Relaxed structures: Au3Ga on amorphous HfO2

The learned potential PET-MAD made the oxide and the electrode by melting and quenching. DFT then relaxed the atoms toward forces of 0.1 eV/Å.

A periodic stack of oxide and electrode (Au52Ga17Hf42O84), relaxed in r2SCAN:
195
Lattice="10.5 0 0 0 10.5 0 0 0 27.3927" pbc="T T T"
O 9.157 2.895 0.122
Hf 4.187 5.532 0.098
Hf 5.706 10.453 0.345
O 1.506 1.985 0.828
O 7.266 9.012 0.852
Hf 7.198 6.873 0.994
O 0.429 7.58 1.122
O 0.905 4.501 1.511
O 5.817 5.522 1.524
O 9.293 0.577 1.562
O 3.668 4.074 1.574
O 3.405 6.664 1.645
O 2.123 9.703 1.739
O 4.866 9.295 1.781
Hf 0.128 9.476 1.936
O 6.31 0.948 2.096
O 8.808 6.286 2.212
Hf 2.189 3.037 2.446
Hf 0.273 6.083 2.509
Hf 3.353 8.472 2.759
O 6.8 7.516 2.944
Hf 7.079 9.491 2.926
Hf 4.53 5.255 3.047
O 9.112 8.726 3.155
Hf 9.331 1.707 3.318
O 3.184 1.521 3.406
Hf 5.182 1.536 3.634
O 0.526 2.885 3.6
O 1.447 7.446 3.555
O 0.292 0.117 3.657
O 5.531 3.579 3.69
O 2.766 4.477 3.987
O 8.238 3.194 4.112
O 4.415 7.028 4.071
O 8.078 0.423 4.167
O 5.494 10.104 4.232
O 9.928 5.503 4.301
Hf 8.365 6.978 4.262
O 2.736 9.409 4.598
Hf 1.728 0.772 5.03
O 6.785 5.889 5.121
O 7.546 8.73 5.201
Hf 9.993 3.738 5.402
Hf 9.418 9.886 5.443
O 10.143 1.604 5.477
O 5.989 1.767 5.539
Hf 6.649 3.755 5.456
O 9.977 7.874 5.495
Hf 1.531 7.983 5.509
O 2.654 2.259 5.973
Hf 2.774 4.226 5.969
Hf 4.97 6.712 5.964
O 4.794 4.636 6.135
Hf 6.36 10.201 6.079
O 2.892 6.581 6.171
O 0.887 9.861 6.235
O 8.375 4.083 6.517
O 0.918 4.465 6.502
O 5.239 8.587 6.661
O 8.192 0.073 6.934
Ga 8.158 4.421 8.387
Ga 7.992 1.206 8.521
Ga 5.058 8.435 8.611
Au 6.006 3.204 8.815
Au 5.529 0.48 8.9
Au 6.135 6.11 8.954
Au 9.064 6.611 9.125
Au 3.193 6.713 9.127
Au 9.805 2.77 9.312
Au 0.788 8.177 9.316
Au 0.888 5.152 9.467
Au 3.085 9.675 9.527
Au 7.176 8.493 10.066
Au 9.455 10.227 10.062
Au 3.873 2.167 10.577
Ga 3.116 4.652 10.619
Ga 1.461 0.45 10.879
Au 7.284 1.183 11.223
Au 1.21 3.001 11.281
Au 5.509 4.278 11.412
Au 9.558 7.965 11.648
Au 7.506 6.093 11.849
Au 4.9 10.281 11.823
Au 5.122 7.467 11.904
Ga 9.616 1.699 12.005
Au 2.711 8.778 12.423
Au 10.139 5.277 12.574
Au 7.966 3.516 12.807
Au 7.378 9.265 12.758
Au 3.027 5.845 12.936
Au 0.375 10.158 13.147
Au 5.544 2.077 13.238
Au 2.673 1.491 13.258
Ga 0.831 7.402 13.349
Ga 1.498 3.838 13.745
Ga 4.601 4.228 14.117
Ga 8.02 5.609 14.446
Au 9.209 1.658 14.528
Ga 5.786 10.321 14.506
Au 4.185 7.806 14.722
Au 7.047 7.927 15.109
Ga 8.854 9.769 15.245
Au 1.81 6.306 15.545
Au 9.729 7.336 15.488
Au 3.37 0.181 15.598
Au 10.247 4.432 15.746
Au 1.326 2.029 15.795
Au 0.974 9.433 15.767
Au 7.627 3.575 15.944
Au 5.736 5.684 15.864
Au 5.343 2.134 16.037
Au 3.356 4.164 16.465
Ga 2.929 8.336 17.044
Au 7.502 0.621 17.128
Au 5.336 9.31 17.059
Ga 9.548 2.155 17.211
Au 7.524 7.727 18.055
Au 9.763 6.155 18.166
Ga 5.093 0.946 18.359
Au 5.384 4.036 18.389
Au 2.155 6.17 18.362
Au 4.847 6.861 18.354
Au 0.659 3.773 18.538
Au 0.798 0.689 18.608
Au 2.982 2.317 18.644
Au 0.705 8.504 18.706
Ga 8.981 9.759 18.691
Au 8.101 3.848 18.782
Ga 6.822 5.86 19.78
O 5.86 1.168 20.208
O 8.74 10.236 20.616
Hf 4.697 2.721 20.81
O 6.144 8.774 21.144
O 3.438 4.325 21.239
O 0.71 5.133 21.202
O 8.101 6.478 21.178
Hf 1.623 3.397 21.28
O 5.638 6.183 21.332
Hf 6.909 0.004 21.464
Hf 0.092 10.374 21.479
O 0.304 1.867 21.749
O 3.268 1.81 21.829
O 2.01 9.773 21.972
O 5.797 3.689 22.211
Hf 9.73 5.897 22.159
O 10.338 8.249 22.252
Hf 6.79 7.481 22.463
Hf 4.458 5.353 22.685
O 7.714 1.414 22.779
O 9.154 3.999 22.787
O 5.411 0.318 23.035
Hf 1.757 8.004 23.043
Hf 3.462 0.266 23.135
O 2.725 6.246 23.118
Hf 7.359 3.271 23.336
O 7.564 9.323 23.297
O 1.485 3.428 23.373
O 10.15 0.166 23.453
Hf 10.323 2.261 23.849
O 8.442 6.894 23.763
O 3.501 8.824 23.787
O 0.37 6.195 23.88
O 5.4 6.917 23.877
Hf 9.408 8.782 24.238
O 3.911 4.21 24.302
Hf 6.955 0.456 24.633
Hf 1.898 4.994 24.679
O 0.98 8.662 24.712
O 5.991 2.347 24.791
O 3.002 1.106 24.905
O 7.52 4.576 24.865
O 8.507 2.145 24.994
O 10.381 3.971 25.193
Hf 9.225 5.779 25.393
Hf 4.472 8.037 25.428
O 8.553 10.055 25.555
Hf 4.185 2.716 25.664
O 5.635 9.719 25.737
O 0.513 1.59 25.881
O 3.018 6.54 25.95
O 9.575 7.671 25.997
O 2.545 3.816 26.371
Hf 7.361 3.441 26.511
O 0.671 5.727 26.486
O 2.885 9.047 26.546
Hf 1.113 7.764 26.617
O 5.384 3.894 26.842
Hf 2.169 0.432 26.87
Hf 9.277 0.866 26.905
O 7.122 1.249 26.883
O 5.512 7.005 26.879
Hf 0.575 3.561 27.112
O 8.098 5.41 27.103
O 4.087 1.181 27.25
O 0.335 9.874 27.232

A periodic stack of oxide and electrode (Au52Ga17Hf42O84), relaxed in r2SCAN:
195
Lattice="10.5 0 0 0 10.5 0 0 0 26.9556" pbc="T T T"
O 0.709 1.176 0.07
O 6.699 9.082 0.144
Hf 5.382 3.431 0.253
Hf 7.6 0.401 0.418
O 9.285 8.302 0.37
O 4.563 1.536 0.511
O 7.148 2.322 0.806
O 1.001 5.961 0.921
Hf 2.467 7.674 0.967
O 3.8 9.315 1.036
O 3.768 3.771 1.472
O 9.262 0.22 1.67
O 2.298 1.151 1.819
O 6.854 7.034 1.805
Hf 5.499 8.63 1.816
O 9.503 3.379 1.907
O 4.156 6.903 1.873
Hf 0.295 1.656 2.031
O 6.059 4.313 2.054
O 6.473 10.438 2.146
O 1.324 8.585 2.256
Hf 9.866 8.694 2.314
Hf 4.015 1.881 2.486
Hf 0.161 5.059 2.572
O 9.392 6.687 2.619
Hf 7.555 3.15 2.795
Hf 4.199 5.154 2.901
O 1.132 3.261 3.138
O 2.206 5.687 3.272
O 8.235 8.804 3.483
O 5.901 1.945 3.669
Hf 7.536 6.825 3.731
O 3.649 0.432 3.881
O 0.437 0.63 3.864
O 8.193 4.755 3.904
O 5.812 8.53 3.93
Hf 7.176 0.056 4.088
O 8.43 1.699 4.064
O 3.708 3.293 4.057
O 5.53 5.802 4.336
O 0.416 8.409 4.58
O 0.264 5.359 4.707
O 3.079 8.3 4.829
Hf 1.964 10.122 4.919
Hf 1.796 3.667 4.976
Hf 1.727 6.804 5.041
Hf 4.356 1.556 5.504
O 8.633 6.948 5.487
O 5.893 0.124 5.637
Hf 9.857 1.205 5.567
O 2.192 1.834 5.618
O 8.574 10.11 5.63
O 10.194 3.187 5.698
Hf 4.811 8.865 5.681
O 2.972 5.294 5.795
Hf 8.967 4.889 5.921
O 7.056 4.708 6.302
Hf 5.156 5.232 6.265
Hf 9.758 8.535 6.282
O 0.542 10.233 6.387
O 3.52 10.307 6.361
O 4.757 3.195 6.63
O 5.381 7.279 6.747
O 0.875 7.243 6.843
Ga 5.076 2.939 8.51
Au 10.318 4.085 8.505
Ga 0.98 6.299 8.544
Ga 6.356 7.428 8.528
Au 9.274 1.447 8.586
Au 8.8 6.5 8.604
Au 8.215 9.255 8.655
Au 7.585 3.655 8.828
Au 6.47 0.926 8.948
Au 2.599 4.298 9.083
Ga 1.257 2.018 9.328
Au 5.267 5.286 9.379
Au 4.955 9.229 9.646
Au 3.227 7.06 9.657
Ga 10.155 10.184 10.225
Au 3.77 2.081 10.398
Au 0.725 7.951 10.419
Au 2.227 10.292 10.469
Au 7.383 4.985 11.279
Ga 9.19 6.756 11.325
Au 7.222 10.057 11.302
Au 9.172 1.676 11.566
Au 6.31 2.421 11.648
Ga 4.457 7.929 11.805
Au 10.118 4.392 11.91
Au 1.409 2.264 11.961
Au 2.303 4.934 12.058
Au 4.53 0.1 12.26
Au 4.927 5.504 12.511
Au 6.919 7.501 12.485
Au 2.263 8.826 12.817
Au 9.344 8.955 12.773
Au 4.009 2.842 13.163
Ga 8.192 3.328 13.336
Au 0.469 6.71 13.363
Au 0.211 0.581 13.838
Au 7.617 0.822 13.8
Ga 2.905 6.396 14.142
Au 5.789 9.232 14.328
Au 1.649 2.751 14.817
Au 9.924 4.455 14.955
Au 8.591 7.09 15.015
Au 3.853 0.824 15.065
Au 7.134 4.751 15.094
Ga 5.953 2.337 15.176
Au 4.403 4.627 15.274
Ga 9.123 9.625 15.302
Au 3.293 8.57 15.431
Ga 6.127 7.063 15.746
Ga 1.553 10.39 15.932
Au 0.576 7.833 15.99
Au 1.782 5.147 16.27
Au 7.519 0.763 16.622
Au 5.467 9.146 17.145
Au 1.069 1.973 17.409
Au 4.061 6.533 17.361
Au 9.883 10.226 17.75
Au 6.292 2.913 17.829
Au 3.422 3.474 17.807
Au 10.027 4.854 17.843
Ga 9.053 2.483 17.94
Au 7.249 5.546 17.927
Au 4.189 0.909 18.09
Au 9.195 7.471 18.293
Ga 7.522 9.327 18.497
Au 1.419 7.05 18.55
Au 1.889 9.989 18.659
Ga 3.693 8.388 19.022
Ga 5.093 4.934 19.073
O 9.108 2.252 19.868
O 6.993 10.29 20.166
Hf 8.423 5.201 20.418
O 1.845 2.636 20.483
O 5.447 2.474 20.714
O 4.581 8.058 20.723
Hf 3.551 1.744 20.778
Hf 7.426 1.722 20.858
O 4.901 5.267 20.91
O 0.506 0.339 21.245
O 2.145 5.92 21.192
O 7.569 6.71 21.235
O 10.147 4.531 21.268
Hf 0.137 2.325 21.385
O 7.373 3.842 21.366
Hf 5.643 9.659 21.547
O 3.899 0.019 21.597
O 9.987 7.558 21.828
Hf 3.72 6.682 21.971
Hf 5.494 3.864 22.297
O 8.828 1.672 22.374
Hf 0.569 5.948 22.378
Hf 0.393 9.332 22.406
O 6.475 0.809 22.519
O 3.792 2.682 22.621
O 2.026 8.068 22.692
Hf 8.127 7.431 23.001
O 6.379 8.693 23.145
O 0.957 2.544 23.285
O 4.061 5.038 23.293
O 9.1 9.292 23.406
O 9.172 5.698 23.529
O 6.558 5.799 23.75
O 4.212 7.524 23.934
O 6.6 3.14 23.995
O 1.577 5.225 23.959
Hf 7.674 1.404 24.056
Hf 2.682 3.434 24.169
O 0.881 10.06 24.284
Hf 8.005 4.591 24.732
Hf 2.435 8.362 24.714
O 9.007 2.854 24.848
O 0.417 7.44 24.801
Hf 4.906 5.826 25.014
O 7.977 7.939 25.123
Hf 5.741 9.036 25.113
Hf 0.309 1.839 25.176
O 2.514 1.696 25.262
O 3.871 9.735 25.317
O 6.53 0.405 25.422
Hf 9.823 9.037 25.416
O 9.056 0.464 25.658
O 4.135 4.031 25.66
O 0.946 3.68 25.798
Hf 0.691 5.637 25.878
O 2.709 6.725 26.007
O 9.109 5.6 26.244
O 5.588 7.293 26.196
O 6.573 4.975 26.266
O 1.62 9.106 26.554
Hf 2.757 0.433 26.833
Hf 7.627 6.961 26.886

A periodic stack of oxide and electrode (Au52Ga17Hf42O84), relaxed in r2SCAN:
195
Lattice="10.5 0 0 0 10.5 0 0 0 26.805" pbc="T T T"
O 1.089 8.42 0.038
O 0.22 0.596 0.055
Hf 2.792 7.153 0.26
Hf 0.605 4.33 0.464
Hf 6.238 9.132 0.466
O 7.476 2.135 0.842
Hf 1.931 10.214 0.77
O 6.641 5.038 0.867
O 9.276 5.492 0.857
Hf 9.101 0.836 1.21
O 9.845 2.929 1.194
O 7.392 7.539 1.182
Hf 10.145 7.495 1.21
O 1.328 6.146 1.433
O 4.685 2.949 1.46
O 4.164 5.89 1.563
O 3.664 0.5 1.709
O 2.7 8.618 1.788
O 2.075 3.763 1.852
Hf 8.193 3.934 1.943
O 9.629 9.364 1.895
Hf 5.841 1.383 1.973
O 7.151 10.296 2.093
O 1.271 0.945 2.35
O 5.252 8.568 2.327
Hf 5.92 6.646 2.429
Hf 2.979 2.202 2.735
Hf 2.884 5.366 3.149
O 7.017 2.623 3.237
O 9.163 0.981 3.295
O 6.994 5.141 3.34
O 9.988 7.256 3.35
Hf 3.726 9.414 3.374
O 9.498 4.487 3.453
Hf 8.312 9.402 3.639
O 4.707 0.789 3.808
O 7.351 7.684 3.827
O 3.987 3.671 3.954
O 2.562 7.19 4.035
O 4.759 6.145 4.102
Hf 0.549 0.662 4.235
O 1.889 9.614 4.374
O 2.052 2.009 4.523
Hf 8.467 6.097 4.471
O 1.656 4.652 4.615
Hf 8.026 1.985 4.914
Hf 0.801 7.837 4.911
O 9.939 9.449 4.902
O 7.219 0.089 4.963
Hf 5.927 4.381 5.063
O 4.552 8.965 5.224
O 10.03 2.091 5.36
Hf 10.401 4.125 5.447
O 8.18 4.028 5.469
O 6.148 2.422 5.724
O 10.073 6.182 5.711
Hf 5.263 0.516 5.863
Hf 2.95 3.323 5.918
O 6.811 6.063 5.874
Hf 4.012 7.069 5.868
O 4.267 4.904 6.258
O 3.783 1.633 6.449
O 2.115 7.395 6.502
O 1.218 3.574 6.936
Ga 7.233 6.485 7.685
Au 7.658 9.174 7.822
Au 8.586 1.305 8.03
Au 5.195 7.8 8.33
Ga 0.21 2.768 8.425
Au 9.485 7.351 8.446
Ga 1.646 7.754 8.399
Au 3.37 9.75 8.415
Au 0.14 9.848 8.412
Au 8.572 4.047 8.582
Au 5.94 0.449 8.734
Au 6.042 5.071 9.349
Au 1.868 1.247 9.351
Au 3.368 6.144 9.436
Au 3.741 3.42 9.573
Au 0.693 5.578 9.654
Ga 6.178 2.595 10.172
Au 8.079 0.421 10.784
Au 4.221 0.906 10.842
Au 8.587 5.743 10.765
Au 1.307 3.279 11.086
Au 2.874 8.703 11.06
Ga 8.454 8.291 11.161
Au 5.953 9.131 11.22
Au 0.1 9.586 11.429
Ga 10.018 1.665 11.815
Au 7.881 3.046 11.961
Au 2.9 5.337 12.1
Ga 2.139 0.521 12.238
Au 5.637 4.702 12.165
Ga 0.118 5.27 12.281
Ga 4.63 7.276 12.393
Au 5.947 0.985 13.034
Au 3.769 2.699 13.004
Au 7.188 6.95 12.995
Au 1.318 7.437 13.025
Au 9.966 3.26 13.856
Au 9.457 8.512 13.924
Au 0.244 0.514 14.11
Au 3.543 0.172 14.493
Au 7.434 4.566 14.472
Au 3.631 7.846 14.702
Au 7.732 10.46 14.734
Au 3.571 4.931 14.833
Au 10.195 5.898 14.793
Au 1.957 2.688 15.107
Ga 6.683 2.306 15.231
Ga 5.715 6.321 15.257
Ga 1.421 9.066 15.328
Ga 5.532 9.359 15.749
Au 7.589 7.85 15.913
Au 4.422 2.676 16.419
Ga 0.1 3.968 16.418
Ga 0.186 1.253 16.486
Au 10.147 7.822 16.89
Au 8.709 5.518 17.241
Au 6.445 1.053 17.544
Au 4.46 5.682 17.503
Au 2.248 7.333 17.464
Au 8.84 2.561 17.672
Au 8.879 10.244 17.655
Au 4.011 10.312 17.675
Au 1.254 9.883 17.837
Au 6.505 3.889 17.91
Au 2.197 1.95 18.043
Au 1.905 4.665 18.038
Au 6.637 8.871 18.485
Ga 6.74 6.381 18.552
Ga 4.333 7.971 18.718
O 0.857 9.593 20.17
O 9.684 4.14 20.519
O 6.751 5.954 20.472
O 4.092 7.84 20.634
O 3.639 4.145 20.72
O 1.498 2.306 20.787
O 6.582 2.278 20.845
Hf 7.76 4.112 20.923
Hf 1.13 4.226 20.87
O 2.012 6.156 20.948
O 9.495 7.487 20.929
Hf 0.93 7.844 21.171
Hf 1.047 0.562 21.492
O 4.064 0.723 21.489
Hf 4.221 5.917 21.541
Hf 4.646 2.667 21.619
O 6.726 9.571 21.593
Hf 7.656 7.467 21.65
O 9.583 0.71 21.829
Hf 4.683 9.373 21.858
Hf 7.653 0.94 22.113
O 2.218 9.229 22.183
O 5.69 4.402 22.31
O 8.207 5.463 22.46
O 5.604 7.377 22.659
O 7.975 2.922 22.788
O 0.812 4.591 22.916
O 3.247 2.951 23.132
O 0.697 7.536 23.231
O 3.579 5.83 23.413
O 8.547 7.683 23.442
O 1.714 0.894 23.484
O 5.603 1.586 23.607
Hf 10.034 5.969 23.815
O 4.232 9.465 23.841
O 7.648 0.095 23.945
Hf 7.007 4.308 23.874
Hf 1.848 9.113 24.153
Hf 3.723 1.329 24.319
Hf 2.405 4.39 24.451
O 10.467 9.845 24.515
Hf 4.812 7.429 24.573
Hf 8.656 9.066 24.852
O 8.526 5.136 24.974
Hf 0.308 1.375 25.059
O 2.818 7.641 25.065
O 5.863 5.718 25.175
O 8.993 1.978 25.256
O 0.728 5.505 25.393
O 6.757 8.152 25.432
Hf 7.067 1.39 25.47
O 3.798 2.901 25.541
O 6.395 3.292 25.527
O 2.549 0.111 25.689
O 1.202 3.07 25.692
O 3.223 5.275 26.129
O 9.27 7.552 26.101
Hf 7.603 6.32 26.317
O 8.059 10.211 26.513
O 5.614 0.519 26.7
Hf 4.877 4.207 26.704
O 4.67 7.94 26.656

A periodic stack of oxide and electrode (Au52Ga17Hf42O84), relaxed in r2SCAN:
195
Lattice="10.5 0 0 0 10.5 0 0 0 26.8387" pbc="T T T"
O 9.838 0.11 0.078
O 9.368 8.101 0.091
Hf 5.806 4.321 0.207
Hf 3.408 6.977 0.207
O 5.081 0.357 0.314
Hf 3.434 1.839 0.453
O 1.506 1.209 0.747
Hf 7.652 7.017 0.713
O 9.355 5.766 1.024
O 9.258 2.676 1.076
O 7.503 10.065 1.09
O 1.662 6.31 1.29
O 3.456 8.734 1.46
Hf 7.421 1.691 1.575
O 4.25 5.566 1.56
O 5.592 2.783 1.667
O 7.005 5.234 1.814
O 5.94 7.655 1.75
O 0.973 9.32 1.79
O 3.083 3.28 1.936
Hf 5.352 9.644 1.87
Hf 9.482 9.444 1.999
Hf 9.183 4.301 2.32
O 3.639 0.793 2.409
O 8.422 7.796 2.588
O 0.597 3.752 2.73
Hf 2.331 5.066 2.688
O 8.97 0.618 2.91
O 6.177 0.724 3.073
O 7.814 3.002 3.086
Hf 5.585 5.925 3.108
Hf 2.424 9.829 3.123
Hf 4.47 2.547 3.377
O 4.599 9.351 3.82
O 3.687 6.206 4.032
O 1.334 0.783 4.062
O 5.779 4.154 4.224
O 8.788 5.215 4.221
O 10.001 9.025 4.219
O 1.133 5.627 4.306
Hf 1.068 2.687 4.402
O 2.938 3.675 4.381
O 6.21 7.167 4.595
Hf 8.205 7.765 4.553
Hf 9.177 0.47 4.918
O 9.638 2.503 4.898
O 2.33 8.636 4.88
Hf 7.607 3.468 5.035
Hf 5.844 0.221 5.075
O 4.505 1.596 5.114
O 7.626 9.557 5.092
Hf 4.29 7.93 5.291
O 7.379 1.542 5.544
Hf 10.16 5.324 5.83
Hf 2.631 5.207 5.851
O 9.418 7.245 6.044
Hf 0.643 8.446 6.053
O 1.04 3.829 6.155
O 5.093 9.35 6.443
O 10.394 10.335 6.431
O 1.243 6.502 6.6
O 4.044 6.49 6.64
O 8.501 4.367 6.68
Ga 0.574 0.281 8.224
Au 2.849 3.948 8.405
Ga 4.932 9.82 8.357
Ga 4.23 5.999 8.476
Au 2.399 8.998 8.523
Au 3.089 1.198 8.629
Au 5.326 2.869 8.646
Ga 8.553 4.21 8.612
Au 10.276 8.408 9.039
Au 6.908 0.645 9.143
Au 6.532 5.668 9.234
Au 9.521 1.91 9.27
Au 7.298 8.432 9.419
Au 0.407 4.284 9.703
Au 2.032 6.525 9.74
Au 4.618 7.914 10.13
Au 9.029 6.313 10.282
Au 7.367 3.082 10.623
Au 8.979 10.204 10.856
Au 1.52 1.724 10.976
Ga 4.133 2.362 10.964
Au 3.605 10.342 11.236
Au 2.702 4.394 11.451
Ga 6.876 6.818 11.739
Au 6.055 1.11 12.057
Au 5.53 4.543 12.116
Au 0.512 5.986 12.127
Au 9.649 2.332 12.242
Au 2.579 7.991 12.232
Au 0.557 10.005 12.559
Au 5.569 8.895 12.704
Au 8.328 4.718 12.761
Au 9.081 7.887 12.796
Ga 4.55 6.593 13.158
Ga 7.851 10.191 13.193
Ga 1.233 1.897 13.626
Au 3.406 3.22 13.867
Au 2.839 10.261 14.144
Au 7.598 2.216 14.179
Au 2.374 5.94 14.244
Ga 1.103 8.232 14.393
Au 5.082 1.13 14.794
Au 10.056 5.751 14.786
Au 7.15 8.257 14.945
Au 5.769 4.083 15.039
Au 8.85 0.141 15.489
Ga 8.264 4.257 15.669
Au 4.897 6.592 15.662
Au 10.331 2.433 15.848
Ga 1.597 4.25 15.943
Ga 4.95 9.299 15.862
Ga 2.706 1.679 16.021
Au 9.804 8.192 16.131
Au 2.692 8.204 16.505
Au 1.006 10.394 16.687
Au 6.655 0.901 17.24
Au 3.683 3.602 17.397
Au 0.864 6.259 17.578
Ga 8.007 7.877 17.747
Au 6.616 3.563 17.782
Ga 8.927 2.341 17.931
Au 3.503 6.192 18.212
Au 3.507 10.296 18.178
Au 8.821 5.502 18.305
Au 6.154 6.175 18.26
Au 5.914 9.002 18.352
Ga 4.859 1.825 18.833
Au 0.363 3.843 18.946
Au 2.055 1.858 19.191
O 9.131 1.105 19.366
O 0.393 8.702 19.819
Hf 0.208 0.042 20.263
O 5.667 1.84 20.584
Hf 7.652 1.447 20.82
O 7.991 3.368 20.909
O 1.959 5.769 20.871
Hf 0.247 6.964 20.85
O 4.152 7.897 20.935
O 5.987 5.46 21.109
O 8.68 7.27 21.183
O 3.564 3.869 21.323
Hf 4.106 5.954 21.272
O 6.553 9.778 21.323
O 9.088 10.367 21.515
O 3.508 0.546 21.631
Hf 1.521 3.894 21.64
Hf 7.861 5.23 21.739
O 10.065 5.193 21.892
Hf 4.647 9.432 21.993
O 0.955 0.362 22.145
Hf 4.535 2.328 22.201
Hf 7.808 8.644 22.412
O 0.909 7.762 22.46
O 0.113 2.804 22.782
O 7.799 1.514 22.853
O 7.244 6.756 23.209
Hf 9.808 0.912 23.265
O 3.969 6.286 23.328
O 2.787 2.547 23.352
O 1.706 4.896 23.449
Hf 2.479 0.48 23.548
O 3.071 9.019 23.489
O 5.506 3.347 23.63
O 8.112 4.261 23.608
O 5.865 8.78 23.607
O 4.697 0.696 23.682
Hf 10.085 4.509 23.934
Hf 2.032 7.166 23.929
O 8.89 9.519 23.957
Hf 7.184 2.557 24.487
O 10.435 6.481 24.54
Hf 5.845 6.87 24.669
O 0.743 0.442 24.781
Hf 3.217 4.123 24.823
O 9.261 2.108 24.937
Hf 5.074 10.012 25.235
O 6.898 0.545 25.255
O 3.08 0.211 25.702
O 2.262 5.791 25.7
O 4.4 8.075 25.696
O 4.632 5.505 25.775
O 1.636 8.062 25.934
Hf 8.288 9.73 25.854
O 2.047 2.97 25.969
O 10.393 4.335 25.96
O 6.895 8.295 25.957
O 4.503 3.041 26.081
O 7.021 5.774 26.075
Hf 0.098 2.328 26.458
O 7.143 2.929 26.519
Hf 0.279 6.341 26.498
Hf 1.323 9.963 26.567
